Relaxed crystal structures

ZnFeRhO4 (Imma), relaxed in HSE06:
{"group": "Imma", "cell": {"a": 5.947, "b": 6.053, "c": 8.404}, "sites": [["Zn", "4e", 0, 0.25, 0.6302], ["Fe", "4c", 0.25, 0.25, 0.25], ["Rh", "4a", 0, 0, 0], ["O", "8h", 0, 0.0236, 0.2425], ["O", "8i", 0.229, 0.25, 0.0096]]}

Zn4Fe4Rh3TiO16 (C2/c), relaxed in HSE06:
{"group": "C2/c", "cell": {"a": 19.873, "b": 5.971, "c": 10.372, "beta": 100.01}, "sites": [["Zn", "8f", 0.0953, 0.2436, 0.7904], ["Zn", "8f", 0.1549, 0.2491, 0.4683], ["Fe", "4a", 0, 0, 0], ["Fe", "4b", 0, 0.5, 0], ["Fe", "8f", 0.2496, 0.4991, 0.7499], ["Rh", "4c", 0.25, 0.25, 0], ["Rh", "8f", 0.1243, 0.2492, 0.1301], ["Ti", "4e", 0, 0.2627, 0.25], ["O", "8f", 0.0551, 0.2332, 0.4244], ["O", "8f", 0.0578, 0.0178, 0.1824], ["O", "8f", 0.0596, 0.2479, 0.9551], ["O", "8f", 0.0603, 0.4781, 0.1953], ["O", "8f", 0.1893, 0.0232, 0.0718], ["O", "8f", 0.1892, 0.4783, 0.0718], ["O", "8f", 0.192, 0.2499, 0.3035], ["O", "8f", 0.1956, 0.2483, 0.8139]]}

Zn4Fe4Rh3TiO16 (P-1), relaxed in r2SCAN+U:
{"group": "P-1", "cell": {"a": 5.979, "b": 6, "c": 10.355, "alpha": 73.42, "beta": 73.51, "gamma": 60.19}, "sites": [["Zn", "2i", 0.0507, 0.5803, 0.8091], ["Zn", "2i", 0.4377, 0.9365, 0.6904], ["Fe", "1a", 0, 0, 0], ["Fe", "1d", 0.5, 0, 0], ["Fe", "1g", 0, 0.5, 0.5], ["Fe", "1h", 0.5, 0.5, 0.5], ["Rh", "1b", 0, 0, 0.5], ["Rh", "2i", 0.2576, 0.7395, 0.2478], ["Ti", "1e", 0.5, 0.5, 0], ["O", "2i", 0.0959, 0.1433, 0.6232], ["O", "2i", 0.1328, 0.627, 0.6097], ["O", "2i", 0.1491, 0.0926, 0.1201], ["O", "2i", 0.1534, 0.6154, 0.1187], ["O", "2i", 0.3622, 0.3905, 0.3834], ["O", "2i", 0.3615, 0.8578, 0.379], ["O", "2i", 0.3866, 0.3717, 0.8838], ["O", "2i", 0.3913, 0.8522, 0.8894]]}

Zn4CoFe4Rh3O16 (C2/m), relaxed in HSE06:
{"group": "C2/m", "cell": {"a": 10.272, "b": 5.921, "c": 10.31, "beta": 108.68}, "sites": [["Zn", "4i", 0.0614, 0, 0.6931], ["Zn", "4i", 0.4412, 0, 0.8132], ["Co", "2a", 0, 0, 0], ["Fe", "4e", 0.25, 0.25, 0], ["Fe", "4f", 0.25, 0.25, 0.5], ["Rh", "2d", 0, 0.5, 0.5], ["Rh", "4i", 0.2457, 0, 0.247], ["O", "4i", 0.1262, 0, 0.8945], ["O", "4i", 0.1391, 0, 0.383], ["O", "4i", 0.3577, 0, 0.1165], ["O", "4i", 0.3677, 0, 0.6114], ["O", "8j", 0.1216, 0.223, 0.1136], ["O", "8j", 0.1313, 0.2715, 0.6222]]}

Zn4Fe4Rh3VO16 (C2/m), relaxed in HSE06:
{"group": "C2/m", "cell": {"a": 10.351, "b": 5.955, "c": 10.374, "beta": 109.45}, "sites": [["Zn", "4i", 0.0601, 0, 0.6895], ["Zn", "4i", 0.4362, 0, 0.8091], ["Fe", "4e", 0.25, 0.25, 0], ["Fe", "4f", 0.25, 0.25, 0.5], ["Rh", "2a", 0, 0, 0], ["Rh", "4i", 0.254, 0, 0.2521], ["V", "2d", 0, 0.5, 0.5], ["O", "4i", 0.1317, 0, 0.8906], ["O", "4i", 0.1422, 0, 0.3808], ["O", "4i", 0.3615, 0, 0.1183], ["O", "4i", 0.3682, 0, 0.6091], ["O", "8j", 0.126, 0.2676, 0.616], ["O", "8j", 0.1323, 0.2283, 0.1209]]}

Zn4Fe4Rh3VO16 (C2/m), relaxed in r2SCAN+U:
{"group": "C2/m", "cell": {"a": 10.37, "b": 5.967, "c": 10.389, "beta": 109.66}, "sites": [["Zn", "4i", 0.0595, 0, 0.6898], ["Zn", "4i", 0.4358, 0, 0.8083], ["Fe", "4e", 0.25, 0.25, 0], ["Fe", "4f", 0.25, 0.25, 0.5], ["Rh", "2a", 0, 0, 0], ["Rh", "4i", 0.2553, 0, 0.2528], ["V", "2d", 0, 0.5, 0.5], ["O", "4i", 0.1315, 0, 0.8896], ["O", "4i", 0.1415, 0, 0.3801], ["O", "4i", 0.3631, 0, 0.1184], ["O", "4i", 0.3684, 0, 0.6098], ["O", "8j", 0.1247, 0.2647, 0.6153], ["O", "8j", 0.1325, 0.2301, 0.1217]]}

Zn4Fe4Rh3RuO16 (C2/m), relaxed in HSE06:
{"group": "C2/m", "cell": {"a": 10.368, "b": 5.955, "c": 10.404, "beta": 109.28}, "sites": [["Zn", "4i", 0.059, 0, 0.6909], ["Zn", "4i", 0.4373, 0, 0.8098], ["Fe", "4e", 0.25, 0.25, 0], ["Fe", "4f", 0.25, 0.25, 0.5], ["Rh", "2a", 0, 0, 0], ["Rh", "4i", 0.2527, 0, 0.2507], ["Ru", "2d", 0, 0.5, 0.5], ["O", "4i", 0.1319, 0, 0.8912], ["O", "4i", 0.1421, 0, 0.3805], ["O", "4i", 0.3609, 0, 0.1178], ["O", "4i", 0.3653, 0, 0.6108], ["O", "8j", 0.1285, 0.266, 0.6186], ["O", "8j", 0.1318, 0.2285, 0.1202]]}

Zn4Fe4Rh3SiO16 (P-1), relaxed in HSE06:
{"group": "P-1", "cell": {"a": 5.886, "b": 5.926, "c": 10.262, "alpha": 106.54, "beta": 90.36, "gamma": 118.9}, "sites": [["Zn", "2i", 0.0469, 0.6056, 0.6849], ["Zn", "2i", 0.4363, 0.3772, 0.8049], ["Fe", "1a", 0, 0, 0], ["Fe", "1b", 0, 0, 0.5], ["Fe", "1d", 0.5, 0, 0], ["Fe", "1f", 0.5, 0, 0.5], ["Rh", "1c", 0, 0.5, 0], ["Rh", "2i", 0.2609, 0.0161, 0.2535], ["Si", "1h", 0.5, 0.5, 0.5], ["O", "2i", 0.0933, 0.232, 0.8751], ["O", "2i", 0.1319, 0.7616, 0.888], ["O", "2i", 0.1531, 0.7909, 0.3805], ["O", "2i", 0.1831, 0.2839, 0.3907], ["O", "2i", 0.3613, 0.2243, 0.1161], ["O", "2i", 0.3611, 0.7628, 0.1216], ["O", "2i", 0.3928, 0.7257, 0.6095], ["O", "2i", 0.3958, 0.2771, 0.602]]}

Zn4Fe4Rh3SbO16 (C2/m), relaxed in HSE06:
{"group": "C2/m", "cell": {"a": 10.63, "b": 5.942, "c": 10.396, "beta": 109.31}, "sites": [["Zn", "4i", 0.0492, 0, 0.6936], ["Zn", "4i", 0.4416, 0, 0.8135], ["Fe", "4e", 0.25, 0.25, 0], ["Fe", "4f", 0.25, 0.25, 0.5], ["Rh", "2a", 0, 0, 0], ["Rh", "4i", 0.2524, 0, 0.2478], ["Sb", "2d", 0, 0.5, 0.5], ["O", "4i", 0.1314, 0, 0.893], ["O", "4i", 0.1443, 0, 0.3759], ["O", "4i", 0.3596, 0, 0.1146], ["O", "4i", 0.3844, 0, 0.6131], ["O", "8j", 0.1206, 0.2724, 0.6225], ["O", "8j", 0.1312, 0.2283, 0.1196]]}

MgZn4Fe4Rh3O16 (C2/m), relaxed in HSE06:
{"group": "C2/m", "cell": {"a": 10.327, "b": 5.95, "c": 10.352, "beta": 108.97}, "sites": [["Mg", "2a", 0, 0, 0], ["Zn", "4i", 0.0642, 0, 0.6957], ["Zn", "4i", 0.4336, 0, 0.8109], ["Fe", "4e", 0.25, 0.25, 0], ["Fe", "4f", 0.25, 0.25, 0.5], ["Rh", "2d", 0, 0.5, 0.5], ["Rh", "4i", 0.2493, 0, 0.2486], ["O", "4i", 0.138, 0, 0.894], ["O", "4i", 0.1391, 0, 0.3794], ["O", "4i", 0.3613, 0, 0.122], ["O", "4i", 0.3671, 0, 0.6081], ["O", "8j", 0.1301, 0.2708, 0.6203], ["O", "8j", 0.1334, 0.2308, 0.1214]]}

Zn4Fe4ScRh3O16 (C2/m), relaxed in HSE06:
{"group": "C2/m", "cell": {"a": 10.447, "b": 5.981, "c": 10.363, "beta": 109.34}, "sites": [["Zn", "4i", 0.0626, 0, 0.6889], ["Zn", "4i", 0.4374, 0, 0.8088], ["Fe", "4e", 0.25, 0.25, 0], ["Fe", "4f", 0.25, 0.25, 0.5], ["Sc", "2a", 0, 0, 0], ["Rh", "2d", 0, 0.5, 0.5], ["Rh", "4i", 0.2494, 0, 0.2493], ["O", "4i", 0.1336, 0, 0.8899], ["O", "4i", 0.1396, 0, 0.3812], ["O", "4i", 0.3601, 0, 0.1193], ["O", "4i", 0.3677, 0, 0.6077], ["O", "8j", 0.1311, 0.271, 0.6196], ["O", "8j", 0.1331, 0.2371, 0.1205]]}

Zn4Fe4CrRh3O16 (C2/m), relaxed in HSE06:
{"group": "C2/m", "cell": {"a": 10.328, "b": 5.946, "c": 10.341, "beta": 108.88}, "sites": [["Zn", "4i", 0.0619, 0, 0.6913], ["Zn", "4i", 0.4396, 0, 0.8112], ["Fe", "4e", 0.25, 0.25, 0], ["Fe", "4f", 0.25, 0.25, 0.5], ["Cr", "2a", 0, 0, 0], ["Rh", "2d", 0, 0.5, 0.5], ["Rh", "4i", 0.2474, 0, 0.2482], ["O", "4i", 0.1293, 0, 0.8924], ["O", "4i", 0.1394, 0, 0.3824], ["O", "4i", 0.3585, 0, 0.1174], ["O", "4i", 0.3676, 0, 0.61], ["O", "8j", 0.1259, 0.2285, 0.1164], ["O", "8j", 0.1311, 0.2714, 0.6211]]}
